Relaxed structures: amorphous Ba2Nb2O7 on 4H-SiC

The learned potential PET-MAD made the insulator by melting and quenching. DFT then relaxed each cell, the stacks only partly.

A periodic stack with two interfaces, and hydrogen caps where the channel is cut (Ba16C120H24Nb16O68Si120), relaxed in r2SCAN:
364
Lattice="9.2284 5.328 0 -9.2284 5.328 0 0 0 47.8949" pbc="T T T"
Si 1.555 2.612 0.007
Si -4.608 7.994 0.019
Si -3.068 5.368 0.071
C -3.028 1.791 0.549
C 1.563 9.749 0.544
C 0.018 1.758 0.612
C -4.596 4.461 0.646
C 4.618 4.454 0.579
Si 0.024 5.323 0.555
C -6.138 7.089 0.64
C -3.057 7.128 0.642
C 0.036 7.113 0.649
C 3.131 7.106 0.581
C -1.534 9.755 0.553
C 1.549 4.396 0.665
C -1.541 4.461 0.704
Si 0.002 1.762 2.495
Si -7.68 4.437 2.465
Si -4.62 4.445 2.518
Si 4.622 4.45 2.475
Si 7.682 4.439 2.461
Si -6.153 7.093 2.513
Si -3.077 7.116 2.514
Si 3.096 7.109 2.478
Si 6.162 7.096 2.467
Si -1.551 4.435 2.591
Si 1.553 4.421 2.576
Si 0.005 7.123 2.562
C -1.538 0.888 3.142
C 1.538 0.888 3.142
C -6.152 3.552 3.142
C -3.076 3.552 3.142
C 0 3.552 3.142
C 3.076 3.552 3.142
C 6.152 3.552 3.142
C -4.614 6.216 3.142
C -1.538 6.216 3.142
C 1.538 6.216 3.142
C 4.614 6.216 3.142
C 0 8.88 3.142
Si -1.538 0.888 5.036
Si 1.538 0.888 5.036
Si -6.152 3.552 5.036
Si -3.076 3.552 5.036
Si 0 3.552 5.036
Si 3.076 3.552 5.036
Si 6.152 3.552 5.036
Si -4.614 6.216 5.036
Si -1.538 6.216 5.036
Si 1.538 6.216 5.036
Si 4.614 6.216 5.036
Si 0 8.88 5.036
C -3.076 1.776 5.666
C 0 1.776 5.666
C 3.076 1.776 5.666
C -7.69 4.44 5.666
C -4.614 4.44 5.666
C -1.538 4.44 5.666
C 1.538 4.44 5.666
C 4.614 4.44 5.666
C 7.69 4.44 5.666
C -3.076 7.104 5.666
C 0 7.104 5.666
C 3.076 7.104 5.666
Si -3.076 1.776 7.554
Si 0 1.776 7.554
Si 3.076 1.776 7.554
Si -7.69 4.44 7.554
Si -4.614 4.44 7.554
Si -1.538 4.44 7.554
Si 1.538 4.44 7.554
Si 4.614 4.44 7.554
Si 7.69 4.44 7.554
Si -3.076 7.104 7.554
Si 0 7.104 7.554
Si 3.076 7.104 7.554
C 0 0 8.178
C -4.614 2.664 8.178
C -1.538 2.664 8.178
C 1.538 2.664 8.178
C 4.614 2.664 8.178
C -6.152 5.328 8.178
C -3.076 5.328 8.178
C 0 5.328 8.178
C 3.076 5.328 8.178
C 6.152 5.328 8.178
C -1.538 7.992 8.178
C 1.538 7.992 8.178
Si 0 0 10.071
Si -4.614 2.664 10.071
Si -1.538 2.664 10.071
Si 1.538 2.664 10.071
Si 4.614 2.664 10.071
Si -6.152 5.328 10.071
Si -3.076 5.328 10.071
Si 0 5.328 10.071
Si 3.076 5.328 10.071
Si 6.152 5.328 10.071
Si -1.538 7.992 10.071
Si 1.538 7.992 10.071
C -3.076 1.776 10.702
C 0 1.776 10.702
C 3.076 1.776 10.702
C -7.69 4.44 10.702
C -4.614 4.44 10.702
C -1.538 4.44 10.702
C 1.538 4.44 10.702
C 4.614 4.44 10.702
C 7.69 4.44 10.702
C -3.076 7.104 10.702
C 0 7.104 10.702
C 3.076 7.104 10.702
H -3.076 1.776 11.772
H 0 1.776 11.772
H 3.076 1.776 11.772
H -7.69 4.44 11.772
H -4.614 4.44 11.772
H -1.538 4.44 11.772
H 1.538 4.44 11.772
H 4.614 4.44 11.772
H 7.69 4.44 11.772
H -3.076 7.104 11.772
H 0 7.104 11.772
H 3.076 7.104 11.772
H -3.076 1.776 15.632
H 0 1.776 15.632
H 3.076 1.776 15.632
H -7.69 4.44 15.632
H -4.614 4.44 15.632
H -1.538 4.44 15.632
H 1.538 4.44 15.632
H 4.614 4.44 15.632
H 7.69 4.44 15.632
H -3.076 7.104 15.632
H 0 7.104 15.632
H 3.076 7.104 15.632
C -3.076 1.776 16.702
C 0 1.776 16.702
C 3.076 1.776 16.702
C -7.69 4.44 16.702
C -4.614 4.44 16.702
C -1.538 4.44 16.702
C 1.538 4.44 16.702
C 4.614 4.44 16.702
C 7.69 4.44 16.702
C -3.076 7.104 16.702
C 0 7.104 16.702
C 3.076 7.104 16.702
Si 0 0 17.333
Si -4.614 2.664 17.333
Si -1.538 2.664 17.333
Si 1.538 2.664 17.333
Si 4.614 2.664 17.333
Si -6.152 5.328 17.333
Si -3.076 5.328 17.333
Si 0 5.328 17.333
Si 3.076 5.328 17.333
Si 6.152 5.328 17.333
Si -1.538 7.992 17.333
Si 1.538 7.992 17.333
C 0 0 19.227
C -4.614 2.664 19.227
C -1.538 2.664 19.227
C 1.538 2.664 19.227
C 4.614 2.664 19.227
C -6.152 5.328 19.227
C -3.076 5.328 19.227
C 0 5.328 19.227
C 3.076 5.328 19.227
C 6.152 5.328 19.227
C -1.538 7.992 19.227
C 1.538 7.992 19.227
Si -3.076 1.776 19.85
Si 0 1.776 19.85
Si 3.076 1.776 19.85
Si -7.69 4.44 19.85
Si -4.614 4.44 19.85
Si -1.538 4.44 19.85
Si 1.538 4.44 19.85
Si 4.614 4.44 19.85
Si 7.69 4.44 19.85
Si -3.076 7.104 19.85
Si 0 7.104 19.85
Si 3.076 7.104 19.85
C -3.076 1.776 21.738
C 0 1.776 21.738
C 3.076 1.776 21.738
C -7.69 4.44 21.738
C -4.614 4.44 21.738
C -1.538 4.44 21.738
C 1.538 4.44 21.738
C 4.614 4.44 21.738
C 7.69 4.44 21.738
C -3.076 7.104 21.738
C 0 7.104 21.738
C 3.076 7.104 21.738
Si -1.538 0.888 22.369
Si 1.538 0.888 22.369
Si -6.152 3.552 22.369
Si -3.076 3.552 22.369
Si 0 3.552 22.369
Si 3.076 3.552 22.369
Si 6.152 3.552 22.369
Si -4.614 6.216 22.369
Si -1.538 6.216 22.369
Si 1.538 6.216 22.369
Si 4.614 6.216 22.369
Si 0 8.88 22.369
C -1.538 0.888 24.262
C 1.538 0.888 24.262
C -6.152 3.552 24.262
C -3.076 3.552 24.262
C 0 3.552 24.262
C 3.076 3.552 24.262
C 6.152 3.552 24.262
C -4.614 6.216 24.262
C -1.538 6.216 24.262
C 1.538 6.216 24.262
C 4.614 6.216 24.262
C 0 8.88 24.262
Si -0.015 1.774 24.884
Si -4.618 4.437 24.881
Si -1.54 4.44 24.882
Si 1.541 4.437 24.867
Si 4.617 4.442 24.886
Si -6.158 7.097 24.873
Si -3.081 7.115 24.914
Si 0 7.11 24.93
Si 3.079 7.106 24.893
Si 6.146 7.1 24.904
Si -1.541 9.76 24.927
Si 1.533 9.762 24.885
C 1.545 4.424 26.729
C -0.053 1.774 26.777
C 3.037 1.753 26.759
C -4.634 4.441 26.768
C -1.556 4.449 26.763
C 4.603 4.454 26.756
C -3.117 7.129 26.84
C 3.075 7.113 26.808
C 6.123 7.101 26.805
C -1.554 9.752 26.81
C 1.528 9.759 26.755
C -0.001 7.101 26.855
Si 1.484 2.641 27.298
Si -3.097 5.34 27.344
Si 3.073 5.329 27.344
Si -4.622 2.678 27.418
Si -1.582 2.676 27.368
Si 4.531 2.704 27.378
Si -6.187 5.312 27.371
Si 0.013 5.287 27.416
Si 1.547 8.013 27.423
Si -0.011 10.633 27.436
Si 6.141 5.308 27.493
Si -1.553 7.998 27.538
O 1.478 2.616 28.982
O 4.199 2.834 29.001
O 0.124 5.07 28.993
O -6.188 5.177 29.038
O -3.124 5.247 29.004
O -9.114 5.32 29.012
O 3.04 5.271 29.02
O -1.784 2.766 29.063
O -4.617 2.883 29.122
O 6.1 5.316 29.085
O 1.775 8.099 29.092
O -1.58 7.897 29.159
Nb 2.594 3.701 29.955
Nb -3.036 3.679 30.165
Nb -6.341 3.814 30.358
Ba 7.822 5.846 30.691
Ba 0.125 6.653 30.686
Ba -3.521 7.21 30.753
O -4.739 4.466 31.207
O 1.588 4.496 31.425
O -2.164 4.955 31.414
O 3.301 2.711 31.482
O -7.725 4.515 31.568
O 2.835 7.53 31.669
O -3.009 2.655 31.838
O 3.981 5.072 32.865
O -1.18 9.5 32.882
Nb 2.218 3.44 33.007
Nb -3.178 4.272 33.048
Nb 0.625 9.366 33.199
O 0.869 2.328 33.301
Nb 2.844 6.467 33.283
O -3.064 6.236 33.482
O 0.926 7.574 33.633
O -4.791 4.521 34.117
O 1.647 5.001 34.057
O 3.628 2.552 34.199
O -1.98 3.764 34.303
Ba 5.878 4.19 34.329
O -8.19 5.019 34.658
O 3.608 7.187 34.727
Nb -4.676 6.357 34.862
Ba -0.798 6.013 35.229
Ba -0.512 1.873 35.539
O -3.405 7.248 35.897
O 7.075 5.125 36.322
O -5.669 5.87 36.344
Ba 2.411 8.917 36.359
O -0.352 8.246 36.482
O -0.385 3.944 37.354
Nb -1.068 9.567 37.539
O -0.071 0.578 37.796
Ba 4.189 2.433 38.032
O 0.741 9.145 38.757
O 2.066 4.075 38.947
O -2.172 8.899 38.972
Nb 0.284 3.786 39.052
O -6.431 5.95 39.331
Nb -8.196 5.578 39.551
O 0.317 2.108 39.938
O 6.283 6.043 39.938
O -0.406 4.986 40.381
O -4.421 8.035 40.494
Nb 5.933 4.213 40.719
Ba -0.119 7.748 40.714
O -2.83 3.716 41.099
O 3.845 7.842 41.108
O -8.205 4.846 41.237
Nb 5.552 7.233 41.261
Ba 2.482 3.39 41.732
Ba -5.333 5.066 41.656
O 4.618 5.153 41.676
O -2.005 9.119 41.926
Nb -1.44 4.592 42.237
O -1.148 6.338 42.734
O 6.172 6.896 42.939
O -0.023 3.724 42.968
O 1.966 1.272 43.669
O -2.641 4.318 43.795
O -5.434 3.66 43.862
O 3.521 3.531 44
O -4.586 6.268 44.126
Ba -0.947 1.595 44.455
Ba -2.945 8.5 44.459
Ba 1.301 9.428 44.5
Ba 4.086 6.308 44.571
Nb 3.06 2.042 44.977
Nb -4.21 4.558 44.956
Ba -0.274 5.456 45.398
O 6.102 5.354 46.108
O 0.009 0.011 46.193
O 1.673 2.559 46.247
O -4.455 2.968 46.226
O -5.97 5.383 46.172
O -1.393 7.745 46.231
O 1.529 7.754 46.203
O -1.262 3.076 46.308
O 2.739 5.223 46.28
O -2.997 5.333 46.336
O -4.674 7.89 46.296
Si 6.159 5.333 47.738
Si -6.115 5.328 47.849
Si 3.056 5.318 47.837
Si 1.595 7.947 47.803
Si -1.516 7.97 47.829
Si 0.006 10.638 47.805
Si -4.552 2.713 47.864
Si -1.469 2.71 47.862

A periodic stack with two interfaces, and hydrogen caps where the channel is cut (Ba16C120H24Nb16O68Si120), relaxed in r2SCAN:
364
Lattice="9.2284 5.328 0 -9.2284 5.328 0 0 0 48.7238" pbc="T T T"
Si -1.557 2.67 0.002
Si -3.079 5.326 0.045
Si 3.069 5.362 -0.003
Si 1.546 7.995 0.009
Si -4.614 2.677 0.055
Si -6.143 5.336 0.069
C 0 1.785 0.559
C -1.538 4.44 0.614
C 1.557 4.43 0.593
C 7.669 4.444 0.63
C -7.706 4.453 0.597
C 4.612 4.451 0.585
C -6.146 7.106 0.623
C -3.053 7.102 0.621
C 0.001 7.112 0.591
C 6.143 7.102 0.636
C -4.613 4.441 0.667
C 3.079 7.124 0.651
Si 0.004 1.78 2.479
Si 3.074 1.78 2.501
Si -7.697 4.443 2.506
Si -4.613 4.44 2.539
Si -1.536 4.439 2.505
Si 1.544 4.432 2.485
Si 4.613 4.441 2.492
Si 7.684 4.44 2.514
Si -3.069 7.102 2.509
Si -0.001 7.104 2.494
Si 3.076 7.105 2.526
Si 6.15 7.099 2.521
C -1.538 0.888 3.142
C 1.538 0.888 3.142
C -6.152 3.552 3.142
C -3.076 3.552 3.142
C 0 3.552 3.142
C 3.076 3.552 3.142
C 6.152 3.552 3.142
C -4.614 6.216 3.142
C -1.538 6.216 3.142
C 1.538 6.216 3.142
C 4.614 6.216 3.142
C 0 8.88 3.142
Si -1.538 0.888 5.036
Si 1.538 0.888 5.036
Si -6.152 3.552 5.036
Si -3.076 3.552 5.036
Si 0 3.552 5.036
Si 3.076 3.552 5.036
Si 6.152 3.552 5.036
Si -4.614 6.216 5.036
Si -1.538 6.216 5.036
Si 1.538 6.216 5.036
Si 4.614 6.216 5.036
Si 0 8.88 5.036
C -3.076 1.776 5.666
C 0 1.776 5.666
C 3.076 1.776 5.666
C -7.69 4.44 5.666
C -4.614 4.44 5.666
C -1.538 4.44 5.666
C 1.538 4.44 5.666
C 4.614 4.44 5.666
C 7.69 4.44 5.666
C -3.076 7.104 5.666
C 0 7.104 5.666
C 3.076 7.104 5.666
Si -3.076 1.776 7.554
Si 0 1.776 7.554
Si 3.076 1.776 7.554
Si -7.69 4.44 7.554
Si -4.614 4.44 7.554
Si -1.538 4.44 7.554
Si 1.538 4.44 7.554
Si 4.614 4.44 7.554
Si 7.69 4.44 7.554
Si -3.076 7.104 7.554
Si 0 7.104 7.554
Si 3.076 7.104 7.554
C 0 0 8.178
C -4.614 2.664 8.178
C -1.538 2.664 8.178
C 1.538 2.664 8.178
C 4.614 2.664 8.178
C -6.152 5.328 8.178
C -3.076 5.328 8.178
C 0 5.328 8.178
C 3.076 5.328 8.178
C 6.152 5.328 8.178
C -1.538 7.992 8.178
C 1.538 7.992 8.178
Si 0 0 10.071
Si -4.614 2.664 10.071
Si -1.538 2.664 10.071
Si 1.538 2.664 10.071
Si 4.614 2.664 10.071
Si -6.152 5.328 10.071
Si -3.076 5.328 10.071
Si 0 5.328 10.071
Si 3.076 5.328 10.071
Si 6.152 5.328 10.071
Si -1.538 7.992 10.071
Si 1.538 7.992 10.071
C -3.076 1.776 10.702
C 0 1.776 10.702
C 3.076 1.776 10.702
C -7.69 4.44 10.702
C -4.614 4.44 10.702
C -1.538 4.44 10.702
C 1.538 4.44 10.702
C 4.614 4.44 10.702
C 7.69 4.44 10.702
C -3.076 7.104 10.702
C 0 7.104 10.702
C 3.076 7.104 10.702
H -3.076 1.776 11.772
H 0 1.776 11.772
H 3.076 1.776 11.772
H -7.69 4.44 11.772
H -4.614 4.44 11.772
H -1.538 4.44 11.772
H 1.538 4.44 11.772
H 4.614 4.44 11.772
H 7.69 4.44 11.772
H -3.076 7.104 11.772
H 0 7.104 11.772
H 3.076 7.104 11.772
H -3.076 1.776 15.632
H 0 1.776 15.632
H 3.076 1.776 15.632
H -7.69 4.44 15.632
H -4.614 4.44 15.632
H -1.538 4.44 15.632
H 1.538 4.44 15.632
H 4.614 4.44 15.632
H 7.69 4.44 15.632
H -3.076 7.104 15.632
H 0 7.104 15.632
H 3.076 7.104 15.632
C -3.076 1.776 16.702
C 0 1.776 16.702
C 3.076 1.776 16.702
C -7.69 4.44 16.702
C -4.614 4.44 16.702
C -1.538 4.44 16.702
C 1.538 4.44 16.702
C 4.614 4.44 16.702
C 7.69 4.44 16.702
C -3.076 7.104 16.702
C 0 7.104 16.702
C 3.076 7.104 16.702
Si 0 0 17.333
Si -4.614 2.664 17.333
Si -1.538 2.664 17.333
Si 1.538 2.664 17.333
Si 4.614 2.664 17.333
Si -6.152 5.328 17.333
Si -3.076 5.328 17.333
Si 0 5.328 17.333
Si 3.076 5.328 17.333
Si 6.152 5.328 17.333
Si -1.538 7.992 17.333
Si 1.538 7.992 17.333
C 0 0 19.227
C -4.614 2.664 19.227
C -1.538 2.664 19.227
C 1.538 2.664 19.227
C 4.614 2.664 19.227
C -6.152 5.328 19.227
C -3.076 5.328 19.227
C 0 5.328 19.227
C 3.076 5.328 19.227
C 6.152 5.328 19.227
C -1.538 7.992 19.227
C 1.538 7.992 19.227
Si -3.076 1.776 19.85
Si 0 1.776 19.85
Si 3.076 1.776 19.85
Si -7.69 4.44 19.85
Si -4.614 4.44 19.85
Si -1.538 4.44 19.85
Si 1.538 4.44 19.85
Si 4.614 4.44 19.85
Si 7.69 4.44 19.85
Si -3.076 7.104 19.85
Si 0 7.104 19.85
Si 3.076 7.104 19.85
C -3.076 1.776 21.738
C 0 1.776 21.738
C 3.076 1.776 21.738
C -7.69 4.44 21.738
C -4.614 4.44 21.738
C -1.538 4.44 21.738
C 1.538 4.44 21.738
C 4.614 4.44 21.738
C 7.69 4.44 21.738
C -3.076 7.104 21.738
C 0 7.104 21.738
C 3.076 7.104 21.738
Si -1.538 0.888 22.369
Si 1.538 0.888 22.369
Si -6.152 3.552 22.369
Si -3.076 3.552 22.369
Si 0 3.552 22.369
Si 3.076 3.552 22.369
Si 6.152 3.552 22.369
Si -4.614 6.216 22.369
Si -1.538 6.216 22.369
Si 1.538 6.216 22.369
Si 4.614 6.216 22.369
Si 0 8.88 22.369
C -1.538 0.888 24.262
C 1.538 0.888 24.262
C -6.152 3.552 24.262
C -3.076 3.552 24.262
C 0 3.552 24.262
C 3.076 3.552 24.262
C 6.152 3.552 24.262
C -4.614 6.216 24.262
C -1.538 6.216 24.262
C 1.538 6.216 24.262
C 4.614 6.216 24.262
C 0 8.88 24.262
Si -3.076 1.775 24.914
Si 0.001 1.773 24.881
Si 3.074 1.776 24.878
Si -4.616 4.437 24.893
Si -1.537 4.437 24.886
Si 1.539 4.44 24.905
Si 4.615 4.44 24.881
Si 7.688 4.441 24.88
Si -3.078 7.106 24.896
Si -0.001 7.104 24.883
Si 3.075 7.105 24.911
Si 1.538 9.764 24.908
C -3.072 1.774 26.832
C 0.005 1.772 26.762
C 3.067 1.779 26.756
C -4.618 4.441 26.777
C -1.535 4.435 26.782
C 1.538 4.44 26.839
C 4.614 4.436 26.762
C 7.68 4.442 26.763
C -3.082 7.11 26.818
C -0.012 7.105 26.764
C 3.068 7.108 26.81
C 1.532 9.762 26.844
Si 1.534 2.644 27.396
Si -1.518 2.661 27.407
Si 4.586 2.668 27.395
Si -6.139 5.338 27.391
Si -3.081 5.312 27.363
Si -0.014 5.341 27.4
Si 3.101 5.336 27.41
Si 6.141 5.314 27.395
Si 9.201 5.335 27.395
Si -1.532 8.007 27.391
Si 1.518 7.967 27.439
Si -4.618 2.675 27.499
O -1.291 2.689 29.044
O 4.428 2.697 29.044
O -3.026 5.289 29.009
O 9.015 5.392 29.043
O -6.106 5.506 29.036
O -1.426 8.114 29.049
O 1.529 2.503 29.066
O -4.632 2.73 29.078
O 6.124 5.125 29.062
O 3.283 5.299 29.052
O -0.04 5.475 29.051
O 1.362 7.858 29.092
Nb 0.121 6.895 30.331
Nb -6.084 6.981 30.319
Nb -1.488 9.752 30.346
Nb -0.083 2.061 30.396
Nb 4.495 4.701 30.417
Nb -3.01 5.313 30.866
Ba 3.229 8.487 31.036
O 1.595 1.169 31.206
O 3.331 3.403 31.241
O -1.261 0.781 31.29
O 6.187 3.928 31.277
O -4.695 6.093 31.321
O -0.245 8.709 31.286
O -1.512 6.299 31.416
O 1.333 6.425 31.538
O -0.055 3.369 31.576
O -3.111 3.737 31.642
O 4.353 5.994 31.635
Ba 1.713 4.312 33.246
Ba 6.219 7.054 33.5
O -5.545 3.465 33.626
Ba -1.407 8.106 33.859
O 2.569 2.114 34.74
O -3.665 7.53 34.809
O 7.346 5.075 34.906
O 0.001 5.526 34.946
O -1.578 2.904 35.324
Nb -5.842 3.482 35.407
Nb -5.163 7.091 35.733
O 1.575 8.769 35.808
Ba 0.224 0.743 35.873
O 4.356 7.362 35.967
Nb -0.655 4.277 36.164
O -5.186 5.159 36.253
O 0.737 3.332 36.902
Ba 5.79 5.112 36.983
O 4.07 2.876 37.191
O -1.536 5.16 37.553
Ba 0.386 7.389 38.03
O -0.804 10.133 38.062
Ba -3.686 4.276 38.657
O 2.406 6.124 39.012
O 5.259 6.983 38.956
Ba 1.999 3.513 39.167
Nb -0.066 10.42 39.777
O 0.653 1.449 40.011
O 1.254 9.183 40.026
Nb 3.922 6.335 40.057
O -0.906 7.184 40.244
O 4.278 4.579 40.561
O -3.424 6.062 40.657
O 0.106 4.526 40.908
O -2.463 3.714 41.043
Nb -1.504 5.553 41.037
O 7.946 5.059 41.18
O 3.539 7.504 41.454
Ba -3.004 8.511 41.785
Ba -0.886 2.25 42.042
Ba 0.982 7.633 42.33
Ba -4.494 4.254 42.478
O -1.429 6.164 42.769
O 1.741 6.378 44.548
O -4.819 5.96 44.601
O -2.9 8.921 44.57
O -0.164 9.155 44.577
O 7.55 6.237 44.783
O -6.014 3.55 44.925
O -3.215 3.565 44.866
O 4.602 6.474 45.034
Ba 3.755 3.741 45.389
Ba -7.836 5.981 45.417
Ba -1.313 6.062 45.381
Nb -1.572 9.569 45.662
Nb -2.972 1.838 45.78
Nb 2.826 7.118 45.783
Nb -4.645 4.684 45.886
O 1.67 2.557 46.982
O 6.235 5.439 47.021
O -1.549 8.156 47.038
O -1.784 2.603 47.087
O -4.594 2.732 47.094
O -6.028 5.232 47.128
O -3.234 5.26 47.103
O 0.034 5.268 47.086
O 3.091 5.587 47.077
O -4.501 7.933 47.11
O 1.681 7.954 47.085
O -0.195 10.54 47.062
Si 1.567 2.66 48.596
Si 0.022 5.31 48.669
Si 6.149 5.337 48.707
Si 9.185 5.325 48.695
Si -4.597 7.977 48.694
Si -1.537 8.011 48.711
